Relaxed structures: P-3m1 CaZn2As2(10-11) on Cmcm KCuO2(110)

3 cells of CaZn2As2(10-11) on 3 of KCuO2(110), with [11-2-3] along [1-12]; the film is strained by +4.8% and −1.5% in the plane and −0.7% along its normal. The learned potential PET-MAD placed the film on the substrate, for up to three pairs of terminations. DFT then relaxed up to 6 Å on each side of the interface, with the rest of the substrate held and the rest of the film rigid, and the same atoms of each slab alone.

The interface (42 As, 21 Ca, 36 Cu, 36 K, 72 O and 42 Zn atoms), relaxed in r2SCAN+rVV10:
249
Lattice="5.4063 6.1815 0 -10.8126 6.1815 0 0 0 57.6" pbc="T T F"
K -1.35 0.856 6.523
K -6.756 7.038 6.523
K -1.35 7.038 6.523
O -5.388 5.05 7.413
O 0.019 5.05 7.413
O -8.122 5.05 7.417
O -2.715 5.05 7.417
O 2.691 5.05 7.417
O -5.388 11.231 7.413
Cu -6.755 3.885 7.662
Cu -4.052 3.853 7.658
Cu -1.349 3.885 7.662
Cu 1.355 3.853 7.658
Cu -4.052 10.035 7.658
Cu -6.755 10.067 7.662
O -0.011 2.684 7.946
O -5.417 8.866 7.946
O -0.011 8.866 7.946
O -2.688 2.685 7.951
O -8.094 8.867 7.951
O -2.688 8.867 7.951
K -9.46 6.824 8.97
K -4.054 6.824 8.97
K 1.352 6.824 8.97
K -1.351 2.689 10.536
K -6.757 8.871 10.536
K -1.351 8.871 10.536
O 0.025 0.595 11.392
O -8.135 6.777 11.392
O -5.381 6.777 11.392
O -2.729 6.777 11.392
O 0.025 6.777 11.392
O 2.678 6.777 11.392
Cu -9.461 5.602 11.828
Cu -4.055 5.602 11.828
Cu 1.352 5.602 11.828
Cu -6.758 5.657 11.807
Cu -1.352 5.657 11.807
Cu 4.055 5.657 11.807
O -5.432 4.483 12.243
O -2.678 4.483 12.243
O -0.026 4.483 12.243
O 2.729 4.483 12.243
O -5.432 10.664 12.243
O -2.678 10.664 12.243
K -4.055 2.365 13.029
K 1.352 2.365 13.029
K -4.055 8.547 13.029
K -6.758 4.209 14.639
K -1.352 4.209 14.639
K -6.758 10.39 14.639
O -2.729 2.091 15.424
O 0.026 2.091 15.424
O -8.135 8.273 15.424
O -5.381 8.273 15.424
O -2.729 8.273 15.424
O 0.026 8.273 15.424
Cu -1.352 0.972 15.84
Cu -6.758 7.154 15.84
Cu -1.352 7.154 15.84
Cu -9.461 7.098 15.86
Cu -4.055 7.098 15.86
Cu 1.352 7.098 15.86
O -8.084 5.979 16.276
O -5.432 5.979 16.276
O -2.678 5.979 16.276
O -0.025 5.979 16.276
O 2.729 5.979 16.276
O -5.432 12.16 16.276
K -4.055 3.862 17.061
K 1.352 3.862 17.061
K -4.055 10.043 17.061
K -6.758 5.705 18.671
K -1.352 5.705 18.671
K 4.055 5.705 18.671
O -5.381 3.588 19.457
O -2.729 3.588 19.457
O 0.025 3.588 19.457
O 2.678 3.588 19.457
O -5.381 9.769 19.457
O -2.729 9.769 19.457
Cu -4.055 2.413 19.893
Cu 1.352 2.413 19.893
Cu -1.352 2.469 19.872
Cu -6.758 8.65 19.872
Cu -4.055 8.594 19.893
Cu -1.352 8.65 19.872
O -0.025 1.294 20.308
O -8.084 7.475 20.308
O -5.432 7.475 20.308
O -2.678 7.475 20.308
O -0.025 7.475 20.308
O 2.729 7.475 20.308
K -4.055 5.358 21.093
K 1.352 5.358 21.093
K -4.055 11.539 21.093
K -1.352 1.02 22.703
K -6.758 7.201 22.703
K -1.352 7.201 22.703
O -8.135 5.084 23.489
O -5.381 5.084 23.489
O -2.729 5.084 23.489
O 0.026 5.084 23.489
O 2.678 5.084 23.489
O -5.381 11.265 23.489
Cu -4.055 3.909 23.925
Cu 1.352 3.909 23.925
Cu -6.758 3.965 23.904
Cu -1.352 3.965 23.904
Cu -6.758 10.146 23.904
Cu -4.055 10.091 23.925
O -2.683 2.789 24.323
O -0.023 2.81 24.381
O -8.085 8.989 24.373
O -5.431 8.982 24.351
O -2.676 8.99 24.368
O -0.024 8.987 24.365
K -9.442 6.836 25.098
K -4.037 6.866 25.113
K 1.305 6.842 25.155
K -1.477 2.603 26.662
K -6.697 8.788 26.743
K -1.25 8.914 26.822
O 0.014 0.43 27.423
O -2.656 6.702 27.418
O 2.704 6.652 27.45
O -8.107 6.677 27.545
O -5.334 6.748 27.635
O 0.07 6.848 27.778
Cu -3.978 5.581 28.011
Cu 4.059 5.572 27.989
Cu -9.445 5.526 28.055
Cu -6.711 5.653 28.143
Cu -1.311 5.702 28.137
O -2.596 4.424 28.233
Cu 1.385 5.668 28.242
K 1.13 2.454 28.535
O -2.624 10.65 28.489
O 2.753 4.458 28.636
O -5.471 10.61 28.604
O -5.334 4.548 28.754
K -3.9 8.579 28.947
O -0.006 4.786 29.068
K -3.828 2.379 29.153
Ca -6.864 10.221 30.557
Zn -5.257 4.692 30.791
Ca 0.086 5.44 31.296
Zn -8.61 6.598 31.445
As -6.224 6.9 31.412
Zn -1.366 2.576 31.514
As -2.768 4.644 31.546
As 1.055 2.592 31.644
As 2.9 6.617 31.824
As -0.7 8.623 31.768
As -4.253 10.624 31.941
Ca -3.438 7.524 32.017
Zn -3.823 2.48 32.723
Zn -7.288 4.433 32.703
Zn -0.188 0.243 32.758
Zn -6.135 7.14 33.899
Zn -2.521 4.988 33.984
Zn 1.147 2.991 34.055
As -0.127 5.095 34.67
As -7.304 9.218 34.714
Ca 2.685 6.005 34.824
As -3.735 7.137 34.757
Ca -0.881 8.096 34.858
Ca -4.52 10.184 34.895
As -7.067 4.947 35.123
As 0.101 0.801 35.169
As -3.498 2.852 35.171
Zn -1.08 2.941 35.825
Zn -4.685 5.001 35.825
Zn -8.289 7.062 35.825
Zn 0.101 5.471 37.144
Zn -3.503 7.532 37.144
Zn -7.107 9.592 37.144
As 2.487 5.546 37.844
As -1.117 7.606 37.844
As -4.721 9.667 37.844
Ca -0.115 0.323 38.066
Ca -3.719 2.384 38.066
Ca -7.323 4.444 38.066
As -0.913 3.343 38.288
As -4.517 5.404 38.288
As -8.122 7.464 38.288
Zn 1.475 3.418 38.987
Zn -2.129 5.479 38.987
Zn -5.733 7.539 38.987
Zn 2.657 5.949 40.306
Zn -0.947 8.009 40.306
Zn -4.551 10.07 40.306
As 5.043 6.023 41.007
As 1.438 8.084 41.007
As -2.166 10.144 41.007
Ca -1.163 2.861 41.228
Ca -4.768 4.922 41.228
Ca -8.372 6.982 41.228
As 1.643 3.821 41.45
As -1.962 5.881 41.45
As -5.566 7.942 41.45
Zn 0.427 5.956 42.15
Zn -3.178 8.017 42.15
Zn -6.782 10.077 42.15
Zn -0.194 0.245 43.469
Zn -3.798 2.305 43.469
Zn -7.402 4.366 43.469
As -1.412 2.38 44.169
As -5.017 4.44 44.169
As -8.621 6.501 44.169
Ca 1.392 3.339 44.391
Ca -2.212 5.399 44.391
Ca -5.816 7.46 44.391
As 0.594 6.359 44.613
As -3.01 8.419 44.613
As -6.615 10.48 44.613
Zn 2.982 6.434 45.312
Zn -0.622 8.494 45.312
Zn -4.226 10.555 45.312
Zn -1.242 2.783 46.631
Zn -4.847 4.843 46.631
Zn -8.451 6.904 46.631
As 1.169 2.859 47.283
As -2.435 4.919 47.283
As -6.04 6.98 47.283
Ca 0.387 5.863 47.55
Ca -3.217 7.923 47.55
Ca -6.821 9.984 47.55
As 3.195 6.837 47.772
As -0.409 8.897 47.772
As -4.014 10.958 47.772
Zn 0.187 0.75 48.5
Zn -3.417 2.811 48.5
Zn -7.021 4.871 48.5
Zn 1.486 3.426 49.658
Zn -2.118 5.486 49.658
Zn -5.722 7.546 49.658
As 0.195 5.428 50.583
As -3.409 7.489 50.583
As -7.013 9.549 50.583
Ca 2.982 6.371 50.672
Ca -0.622 8.431 50.672
Ca -4.226 10.492 50.672
As 0.361 1.114 50.982
As -3.244 3.175 50.982
As -6.848 5.235 50.982
Zn -0.831 3.273 51.069
Zn -4.435 5.333 51.069
Zn -8.039 7.394 51.069

The strained slab of P-3m1 CaZn2As2(10-11) alone (42 As, 21 Ca and 42 Zn atoms), relaxed in r2SCAN+rVV10:
105
Lattice="5.4063 6.1815 0 -10.8126 6.1815 0 0 0 33.6" pbc="T T F"
Zn -1.463 2.475 6.974
As 0.95 2.575 7.035
Zn -5.068 4.537 6.974
As -2.655 4.634 7.036
Zn -8.671 6.597 6.975
As -6.259 6.696 7.035
Ca 0.127 5.532 7.366
As 2.911 6.488 7.427
Ca -3.478 7.592 7.366
As -0.693 8.548 7.426
Ca -7.082 9.653 7.366
As -4.297 10.609 7.426
Zn -0.189 0.226 8.342
Zn -3.792 2.29 8.341
Zn -7.398 4.346 8.343
Zn 1.107 2.942 9.518
Zn -2.498 5.003 9.519
Zn -6.102 7.063 9.518
As -0.1 5.087 10.258
As -3.705 7.148 10.258
As -7.309 9.208 10.258
Ca 2.713 6.048 10.477
Ca -0.89 8.108 10.477
Ca -4.495 10.169 10.478
As 0.134 0.821 10.723
As -3.471 2.881 10.723
As -7.075 4.942 10.723
Zn -1.064 2.952 11.397
Zn -4.669 5.013 11.397
Zn -8.273 7.073 11.397
Zn 0.117 5.482 12.716
Zn -3.487 7.543 12.716
Zn -7.091 9.603 12.716
As 2.503 5.557 13.416
As -1.101 7.617 13.416
As -4.705 9.678 13.416
Ca -0.099 0.335 13.637
Ca -3.703 2.395 13.637
Ca -7.307 4.455 13.637
As -0.897 3.355 13.86
As -4.501 5.415 13.86
As -8.106 7.476 13.86
Zn 1.491 3.43 14.559
Zn -2.113 5.49 14.559
Zn -5.717 7.551 14.559
Zn 2.673 5.96 15.878
Zn -0.931 8.02 15.878
Zn -4.535 10.081 15.878
As 5.059 6.034 16.578
As 1.454 8.095 16.578
As -2.15 10.155 16.578
Ca -1.147 2.873 16.8
Ca -4.752 4.933 16.8
Ca -8.356 6.994 16.8
As 1.658 3.832 17.022
As -1.946 5.893 17.022
As -5.55 7.953 17.022
Zn 0.443 5.968 17.721
Zn -3.162 8.028 17.721
Zn -6.766 10.088 17.721
Zn -0.178 0.256 19.04
Zn -3.782 2.316 19.04
Zn -7.386 4.377 19.04
As -1.396 2.391 19.741
As -5.001 4.451 19.741
As -8.605 6.512 19.741
Ca 1.408 3.35 19.962
Ca -2.196 5.41 19.962
Ca -5.8 7.471 19.962
As 0.61 6.37 20.184
As -2.994 8.431 20.184
As -6.599 10.491 20.184
Zn 2.998 6.445 20.884
Zn -0.606 8.505 20.884
Zn -4.21 10.566 20.884
Zn -1.226 2.794 22.203
Zn -4.831 4.854 22.203
Zn -8.435 6.915 22.203
As 1.185 2.87 22.855
As -2.419 4.93 22.855
As -6.024 6.991 22.855
Ca 0.403 5.874 23.121
Ca -3.201 7.935 23.121
Ca -6.805 9.995 23.121
As 3.211 6.848 23.343
As -0.393 8.908 23.343
As -3.998 10.969 23.343
Zn 0.203 0.761 24.072
Zn -3.401 2.822 24.072
Zn -7.005 4.882 24.072
Zn 1.502 3.437 25.23
Zn -2.102 5.497 25.23
Zn -5.706 7.558 25.23
As 0.211 5.44 26.154
Ca 2.998 6.382 26.244
As -3.393 7.5 26.154
Ca -0.606 8.443 26.244
As -6.997 9.561 26.154
Ca -4.21 10.503 26.244
As 0.377 1.125 26.553
As -3.227 3.186 26.553
Zn -0.815 3.284 26.641
As -6.832 5.246 26.553
Zn -4.419 5.344 26.641
Zn -8.023 7.405 26.641
